Relaxed structures from a DFT study of SbH3 adsorbed on α-cristobalite SiO2(101) with 4.9 single silanols per nm²

They can include metastable forms and reference structures, such as a clean host or a free molecule. Learned potentials proposed many of the starting structures, and made any amorphous part.

A slab (H19O64SbSi32), relaxed in r2SCAN+rVV10 with the first 40 atoms held:
116
Lattice="12.8567 0 0 -2.0524 12.6918 0 0 0 25" pbc="T T F"
H 7.08 2.814 5
H 3.353 5.987 5
H -0.375 9.16 5
H 8.755 12.333 5
H 1.73 0.184 5.474
H 10.859 3.357 5.474
H 7.132 6.53 5.474
H 3.405 9.703 5.474
O 5.86 1.102 6.332
O 2.133 4.275 6.332
O 11.262 7.448 6.332
O 7.535 10.621 6.332
Si 6.589 2.542 6.355
Si 2.862 5.715 6.355
Si -0.866 8.888 6.355
Si 8.264 12.061 6.355
Si 2.254 0.294 6.843
O 9.267 0.518 6.773
Si 11.383 3.467 6.843
O 5.539 3.691 6.773
Si 7.656 6.64 6.843
O 1.812 6.864 6.773
Si 3.929 9.813 6.843
O 10.941 10.037 6.773
O 0 2.816 6.898
O 9.129 5.989 6.898
O 5.402 9.162 6.898
O 1.675 12.335 6.898
Si 5.232 0.017 7.345
O 2.383 1.84 7.29
Si 1.505 3.19 7.345
O 11.512 5.013 7.29
Si 10.634 6.363 7.345
O 7.785 8.186 7.29
Si 6.907 9.536 7.345
O 4.058 11.358 7.29
O 7.806 2.577 7.414
O 4.078 5.75 7.414
O 0.351 8.923 7.414
O 9.48 12.096 7.414
Si 9.105 1.718 7.853
O 10.407 2.675 7.864
Si 5.378 4.892 7.851
O 6.68 5.848 7.864
Si 1.651 8.065 7.854
O 2.953 9.02 7.863
Si 10.78 11.238 7.853
O -0.775 12.194 7.863
O 5.251 0.661 8.822
O 1.522 3.829 8.826
O 10.648 7.004 8.824
O 6.92 10.178 8.824
O 8.913 1.139 9.349
O 5.186 4.319 9.35
O 1.46 7.496 9.355
O 10.591 10.667 9.354
O 0.045 2.185 10.244
O 5.455 8.53 10.248
O 1.73 11.697 10.236
Si 4.57 0.422 10.26
Si 0.842 3.595 10.265
O 9.183 5.36 10.255
Si 9.972 6.775 10.266
Si 6.242 9.946 10.265
O 3.552 1.633 10.584
O -0.167 4.814 10.591
O 8.961 7.989 10.594
O 5.227 11.157 10.595
Si 9.377 1.355 10.887
Si 5.649 4.54 10.886
Si 1.924 7.711 10.894
Si 11.055 10.886 10.892
O 10.848 0.752 11.146
O 7.121 3.933 11.142
O 9.494 2.925 11.246
O 3.395 7.106 11.151
O -0.331 10.28 11.152
O 5.767 6.105 11.259
O 2.039 9.278 11.267
O -1.683 12.454 11.259
O 5.725 0.447 11.391
Si 12.393 1.139 11.381
O 1.997 3.607 11.399
Si 8.669 4.304 11.379
O 11.133 6.796 11.394
Si 4.942 7.486 11.385
O 7.403 9.97 11.392
Si 1.216 10.661 11.381
Si 3.326 2.748 11.74
Si -0.403 5.93 11.744
Si 8.726 9.109 11.745
Si 4.995 12.276 11.748
O 8.322 0.574 11.832
O 4.588 3.756 11.824
O 0.868 6.926 11.837
O 9.997 10.105 11.835
O -0.239 1.821 12.844
O 5.173 8.165 12.848
O 1.451 11.356 12.838
O 8.9 4.959 12.855
H 0.659 1.764 13.198
O 3.009 2.019 13.161
H 9.809 4.924 13.187
O -0.762 5.202 13.155
H 6.074 8.109 13.195
O 8.372 8.389 13.161
H 2.355 11.312 13.179
O 4.641 11.548 13.161
H 3.362 1.131 13.294
H -0.358 4.346 13.336
H 5.031 10.683 13.331
H 8.791 7.545 13.359
H 6.15 4.628 14.456
Sb 6.613 3.001 14.693
H 7.815 3.465 15.82
H 5.465 2.818 15.951

A slab (H19O64SbSi32), relaxed in r2SCAN+rVV10 with the first 40 atoms held:
116
Lattice="12.8567 0 0 -2.0524 12.6918 0 0 0 25" pbc="T T F"
H 7.08 2.814 5
H 3.353 5.987 5
H -0.375 9.16 5
H 8.755 12.333 5
H 1.73 0.184 5.474
H 10.859 3.357 5.474
H 7.132 6.53 5.474
H 3.405 9.703 5.474
O 5.86 1.102 6.332
O 2.133 4.275 6.332
O 11.262 7.448 6.332
O 7.535 10.621 6.332
Si 6.589 2.542 6.355
Si 2.862 5.715 6.355
Si -0.866 8.888 6.355
Si 8.264 12.061 6.355
Si 2.254 0.294 6.843
O 9.267 0.518 6.773
Si 11.383 3.467 6.843
O 5.539 3.691 6.773
Si 7.656 6.64 6.843
O 1.812 6.864 6.773
Si 3.929 9.813 6.843
O 10.941 10.037 6.773
O 0 2.816 6.898
O 9.129 5.989 6.898
O 5.402 9.162 6.898
O 1.675 12.335 6.898
Si 5.232 0.017 7.345
O 2.383 1.84 7.29
Si 1.505 3.19 7.345
O 11.512 5.013 7.29
Si 10.634 6.363 7.345
O 7.785 8.186 7.29
Si 6.907 9.536 7.345
O 4.058 11.358 7.29
O 7.806 2.577 7.414
O 4.078 5.75 7.414
O 0.351 8.923 7.414
O 9.48 12.096 7.414
Si 9.106 1.719 7.853
O 10.407 2.675 7.864
Si 5.377 4.891 7.852
O 6.679 5.848 7.864
Si 1.651 8.066 7.851
O 2.953 9.021 7.863
Si 10.78 11.238 7.854
O -0.775 12.193 7.863
O 5.247 0.66 8.823
O 1.522 3.833 8.823
O 10.653 7.003 8.825
O 6.92 10.175 8.826
O 5.185 4.31 9.347
O 1.46 7.492 9.349
O 8.919 1.146 9.353
O 10.59 10.666 9.354
O 0.055 2.18 10.241
O 9.175 5.357 10.241
O 1.728 11.701 10.243
Si 4.567 0.426 10.263
Si 0.844 3.595 10.262
Si 9.971 6.768 10.264
O 5.458 8.531 10.259
Si 6.247 9.946 10.269
O 3.551 1.635 10.594
O -0.171 4.807 10.59
O 8.964 7.986 10.592
O 5.237 11.161 10.599
Si 9.384 1.367 10.89
Si 5.652 4.524 10.884
Si 1.925 7.713 10.885
Si 11.057 10.882 10.891
O 7.123 3.919 11.139
O 3.395 7.102 11.14
O -0.33 10.274 11.147
O 10.853 0.759 11.152
O 5.769 6.094 11.244
O 9.503 2.935 11.255
O 2.046 9.278 11.256
O -1.683 12.449 11.261
O 5.728 0.449 11.391
Si 12.401 1.139 11.382
O 2.001 3.619 11.393
Si 8.667 4.309 11.377
O 11.126 6.778 11.4
Si 4.944 7.472 11.38
O 7.407 9.967 11.396
Si 1.217 10.657 11.382
Si 3.322 2.755 11.748
Si -0.4 5.925 11.742
Si 8.73 9.103 11.745
Si 5 12.284 11.746
O 8.324 0.589 11.834
O 4.6 3.742 11.831
O 0.862 6.933 11.824
O 10 10.099 11.836
O -0.221 1.824 12.842
O 8.889 4.99 12.841
O 1.448 11.337 12.844
O 5.172 8.12 12.859
H 0.684 1.779 13.182
O 2.969 2.028 13.162
H 9.786 4.931 13.197
O -0.718 5.205 13.168
H 6.081 8.09 13.189
O 8.375 8.376 13.159
H 2.347 11.278 13.194
O 4.645 11.573 13.166
H 3.363 1.166 13.334
H -0.335 4.336 13.328
H 8.783 7.524 13.342
H 5.089 10.749 13.388
H 2.401 7.774 14.409
Sb 2.871 6.153 14.673
H 1.669 5.96 15.879
H 4.018 6.629 15.851

A slab (H19O64SbSi32), relaxed in r2SCAN+rVV10 with the first 40 atoms held:
116
Lattice="12.8567 0 0 -2.0524 12.6918 0 0 0 25" pbc="T T F"
H 7.08 2.814 5
H 3.353 5.987 5
H -0.375 9.16 5
H 8.755 12.333 5
H 1.73 0.184 5.474
H 10.859 3.357 5.474
H 7.132 6.53 5.474
H 3.405 9.703 5.474
O 5.86 1.102 6.332
O 2.133 4.275 6.332
O 11.262 7.448 6.332
O 7.535 10.621 6.332
Si 6.589 2.542 6.355
Si 2.862 5.715 6.355
Si -0.866 8.888 6.355
Si 8.264 12.061 6.355
Si 2.254 0.294 6.843
O 9.267 0.518 6.773
Si 11.383 3.467 6.843
O 5.539 3.691 6.773
Si 7.656 6.64 6.843
O 1.812 6.864 6.773
Si 3.929 9.813 6.843
O 10.941 10.037 6.773
O 0 2.816 6.898
O 9.129 5.989 6.898
O 5.402 9.162 6.898
O 1.675 12.335 6.898
Si 5.232 0.017 7.345
O 2.383 1.84 7.29
Si 1.505 3.19 7.345
O 11.512 5.013 7.29
Si 10.634 6.363 7.345
O 7.785 8.186 7.29
Si 6.907 9.536 7.345
O 4.058 11.358 7.29
O 7.806 2.577 7.414
O 4.078 5.75 7.414
O 0.351 8.923 7.414
O 9.48 12.096 7.414
Si 9.106 1.719 7.853
O 10.407 2.675 7.864
Si 5.377 4.891 7.853
O 6.679 5.848 7.863
Si 1.651 8.066 7.851
O 2.953 9.021 7.863
Si 10.78 11.238 7.854
O -0.775 12.193 7.863
O 5.246 0.66 8.823
O 1.522 3.833 8.823
O 10.652 7.003 8.825
O 6.921 10.176 8.825
O 5.185 4.311 9.348
O 1.459 7.493 9.35
O 8.918 1.147 9.353
O 10.59 10.667 9.354
O 0.053 2.18 10.24
O 9.173 5.358 10.242
O 1.726 11.703 10.244
Si 4.566 0.427 10.263
Si 0.843 3.595 10.261
Si 9.97 6.769 10.264
O 5.456 8.533 10.257
Si 6.245 9.947 10.268
O 3.551 1.637 10.593
O -0.173 4.808 10.588
O 8.963 7.987 10.591
O 5.235 11.163 10.596
Si 9.382 1.367 10.891
Si 5.65 4.527 10.886
Si 1.923 7.713 10.886
Si 11.055 10.884 10.892
O 7.121 3.922 11.143
O 3.394 7.104 11.142
O -0.332 10.276 11.15
O 10.851 0.76 11.154
O 5.767 6.096 11.244
O 9.5 2.936 11.256
O 2.043 9.279 11.257
O -1.686 12.451 11.262
O 5.726 0.45 11.391
Si 12.399 1.14 11.383
O 1.999 3.619 11.393
Si 8.665 4.311 11.379
O 11.124 6.78 11.399
Si 4.942 7.475 11.38
O 7.405 9.968 11.396
Si 1.215 10.659 11.383
Si 3.321 2.756 11.747
Si -0.402 5.925 11.741
Si 8.728 9.103 11.745
Si 4.998 12.284 11.745
O 8.321 0.589 11.834
O 4.597 3.744 11.831
O 0.861 6.932 11.824
O 9.997 10.101 11.836
O -0.221 1.828 12.841
O 8.891 4.992 12.842
O 1.447 11.34 12.845
O 5.172 8.126 12.857
H 0.684 1.784 13.18
O 2.966 2.028 13.16
H 9.788 4.935 13.196
O -0.723 5.203 13.165
H 6.082 8.097 13.187
O 8.371 8.376 13.157
H 2.347 11.281 13.194
O 4.642 11.568 13.163
H 3.359 1.164 13.331
H -0.345 4.33 13.321
H 8.777 7.522 13.34
H 5.078 10.738 13.377
H 2.395 7.797 14.386
Sb 2.871 6.183 14.677
H 1.66 6 15.875
H 4.006 6.682 15.857

A slab (H19O64SbSi32), relaxed in r2SCAN+rVV10 with the first 40 atoms held:
116
Lattice="12.8567 0 0 -2.0524 12.6918 0 0 0 25" pbc="T T F"
H 7.08 2.814 5
H 3.353 5.987 5
H -0.375 9.16 5
H 8.755 12.333 5
H 1.73 0.184 5.474
H 10.859 3.357 5.474
H 7.132 6.53 5.474
H 3.405 9.703 5.474
O 5.86 1.102 6.332
O 2.133 4.275 6.332
O 11.262 7.448 6.332
O 7.535 10.621 6.332
Si 6.589 2.542 6.355
Si 2.862 5.715 6.355
Si -0.866 8.888 6.355
Si 8.264 12.061 6.355
Si 2.254 0.294 6.843
O 9.267 0.518 6.773
Si 11.383 3.467 6.843
O 5.539 3.691 6.773
Si 7.656 6.64 6.843
O 1.812 6.864 6.773
Si 3.929 9.813 6.843
O 10.941 10.037 6.773
O 0 2.816 6.898
O 9.129 5.989 6.898
O 5.402 9.162 6.898
O 1.675 12.335 6.898
Si 5.232 0.017 7.345
O 2.383 1.84 7.29
Si 1.505 3.19 7.345
O 11.512 5.013 7.29
Si 10.634 6.363 7.345
O 7.785 8.186 7.29
Si 6.907 9.536 7.345
O 4.058 11.358 7.29
O 7.806 2.577 7.414
O 4.078 5.75 7.414
O 0.351 8.923 7.414
O 9.48 12.096 7.414
Si 9.105 1.718 7.853
O 10.407 2.675 7.864
Si 5.378 4.893 7.851
O 6.68 5.848 7.863
Si 1.651 8.065 7.854
O 2.953 9.02 7.863
Si 10.78 11.238 7.853
O -0.775 12.194 7.863
O 5.25 0.66 8.823
O 1.523 3.829 8.826
O 10.647 7.002 8.826
O 6.921 10.179 8.823
O 8.912 1.136 9.347
O 5.187 4.32 9.35
O 1.46 7.493 9.354
O 10.593 10.666 9.353
O 0.045 2.184 10.241
O 5.456 8.527 10.243
O 1.731 11.697 10.239
Si 4.571 0.421 10.262
Si 0.842 3.594 10.264
O 9.185 5.358 10.259
Si 9.974 6.773 10.269
Si 6.242 9.944 10.263
O 3.555 1.633 10.59
O -0.166 4.813 10.591
O 8.963 7.987 10.599
O 5.225 11.153 10.594
Si 9.379 1.351 10.885
Si 5.652 4.539 10.886
Si 1.927 7.709 10.892
Si 11.058 10.885 10.89
O 10.85 0.746 11.14
O 7.122 3.929 11.141
O 3.397 7.102 11.147
O 9.496 2.92 11.244
O -0.329 10.277 11.151
O 5.772 6.104 11.258
O 2.043 9.276 11.262
O -1.679 12.453 11.256
O 5.728 0.445 11.392
Si 12.394 1.136 11.377
O 1.996 3.605 11.399
Si 8.671 4.299 11.38
O 11.135 6.794 11.396
Si 4.944 7.484 11.382
O 7.403 9.967 11.391
Si 1.219 10.657 11.381
Si 3.327 2.75 11.742
Si -0.4 5.929 11.745
Si 8.727 9.111 11.746
Si 4.997 12.272 11.748
O 8.326 0.568 11.83
O 4.589 3.757 11.824
O 0.871 6.925 11.836
O 9.998 10.107 11.834
O -0.239 1.817 12.841
O 5.174 8.165 12.844
O 1.454 11.345 12.841
O 8.899 4.947 12.859
H 0.657 1.758 13.197
O 3.007 2.03 13.167
H 9.808 4.917 13.189
O -0.756 5.202 13.158
H 6.073 8.106 13.195
O 8.371 8.399 13.166
H 2.358 11.299 13.181
O 4.643 11.545 13.161
H 3.387 1.159 13.324
H -0.348 4.349 13.341
H 5.035 10.682 13.332
H 8.815 7.574 13.387
H 6.135 4.592 14.397
Sb 6.605 2.971 14.669
H 7.753 3.453 15.843
H 5.404 2.786 15.877
